Relaxed structures: In0.375Al0.375Ga0.25As0.0625P0.6875Sb0.25/InP on InP(001)

Each layer is strained to the substrate's lattice, and an alloy is one quasirandom cell.

Bulk In0.375Al0.375Ga0.25As0.0625P0.6875Sb0.25, strained in its (001) plane (6 Al, 1 As, 4 Ga, 6 In, 11 P and 4 Sb atoms), relaxed in r2SCAN+rVV10:
32
Lattice="8.3226 0 0 0 8.3226 0 0 0 11.3855" pbc="T T T"
In 0.03 4.116 0.436
In 4.13 4.27 0.621
In 0.01 0.009 0.71
Ga 4.158 8.276 0.868
P 6.198 0.04 2.167
Sb 6.305 4.089 2.24
Sb 2.013 4.194 2.341
P 2.127 8.273 2.259
Al 1.933 1.903 3.626
Al 6.394 1.889 3.621
Al 2.069 6.399 3.807
In 6.253 6.377 3.773
Sb 4.169 2.047 5.009
P 8.319 2.001 5.048
P 0.089 6.294 5.172
P 4.08 6.298 5.184
Al 8.298 4.148 6.341
Al 0.008 0.003 6.423
Ga 4.194 4.245 6.451
Ga 4.149 8.266 6.53
P 2.043 0.068 7.706
P 6.274 0.055 7.689
As 2.057 4.108 7.747
P 6.272 4.118 7.716
Ga 6.341 2.044 9.019
Al 1.956 2.002 9.054
In 2.092 6.334 9.207
In 6.239 6.291 9.174
P 8.316 2 10.397
Sb 4.156 1.957 10.523
P 8.319 6.297 10.595
P 4.171 6.429 10.713

A superlattice of the two layers (9 Al, 1 As, 5 Ga, 34 In, 40 P and 7 Sb atoms), relaxed in r2SCAN:
96
Lattice="8.3226 0 0 0 8.3226 0 0 0 34.7378" pbc="T T T"
In 0.042 4.198 0.538
In 4.122 4.16 0.634
In 0.029 8.296 0.823
Ga 4.138 0.019 0.877
P 6.174 0.048 2.197
Sb 6.282 4.097 2.279
P 2.149 8.278 2.321
Sb 2.042 4.207 2.4
Al 6.395 1.893 3.648
Al 1.928 1.911 3.667
In 6.217 6.386 3.799
Al 2.095 6.407 3.852
Sb 4.17 2.052 5.032
P 8.314 2.004 5.072
P 0.079 6.297 5.168
P 4.078 6.301 5.233
Al 8.294 4.156 6.348
Al 0.003 0 6.429
Ga 4.193 4.243 6.475
Ga 4.149 8.274 6.552
P 2.035 0.066 7.709
P 6.276 0.054 7.695
As 2.049 4.108 7.749
P 6.275 4.118 7.718
Al 1.95 2.002 9.046
Ga 6.342 2.046 9.011
In 2.087 6.331 9.206
In 6.24 6.287 9.171
P 8.313 2 10.378
Sb 4.155 1.961 10.498
P 8.316 6.291 10.591
P 4.172 6.419 10.697
In 0.031 4.104 11.804
In 4.128 4.265 11.995
In 0.002 0.016 12.068
Ga 4.162 8.275 12.214
P 6.194 0.042 13.52
Sb 6.306 4.066 13.603
P 2.129 8.278 13.581
Sb 2.008 4.177 13.702
Al 1.954 1.879 14.976
Al 6.382 1.874 14.993
Al 2.07 6.412 15.111
In 6.256 6.369 15.106
P 0.011 1.971 16.357
Sb 4.164 2.021 16.384
P 4.057 6.309 16.448
P 0.11 6.312 16.461
In 0.027 4.134 17.818
In 0.022 0.002 17.993
In 4.138 4.271 17.965
In 4.14 8.224 18.1
P 6.28 4.181 19.35
P 2.044 4.16 19.403
P 2.051 8.311 19.513
P 6.271 8.294 19.463
In 2.082 2.102 20.907
In 6.245 2.104 20.853
In 2.044 6.209 20.921
In 6.282 6.21 20.904
P 4.177 2.091 22.345
P 8.311 2.09 22.349
P 4.168 6.227 22.336
P 8.319 6.228 22.407
In 8.32 0.013 23.825
In 8.32 4.145 23.84
In 4.167 4.163 23.819
In 4.168 8.318 23.804
P 2.085 0.005 25.285
P 6.241 0.003 25.291
P 2.086 4.159 25.28
P 6.24 4.16 25.285
In 2.076 6.235 26.746
In 6.25 6.234 26.746
In 2.079 2.091 26.75
In 6.246 2.091 26.75
P 0 2.112 28.225
P 4.164 2.105 28.199
P 4.165 6.223 28.197
P 8.321 6.219 28.225
In 4.17 0.004 29.61
In 8.316 0.005 29.642
In 4.167 4.162 29.694
In 8.319 4.166 29.749
P 2.097 0.004 31.053
P 6.228 0.014 31.082
P 2.112 4.167 31.197
P 6.212 4.16 31.219
In 2.113 2.018 32.581
In 6.209 2.022 32.634
In 2.132 6.314 32.582
In 6.193 6.311 32.602
P 0.025 2.01 34.014
P 0.01 6.327 33.957
P 4.133 1.922 34.134
P 4.153 6.414 34.15
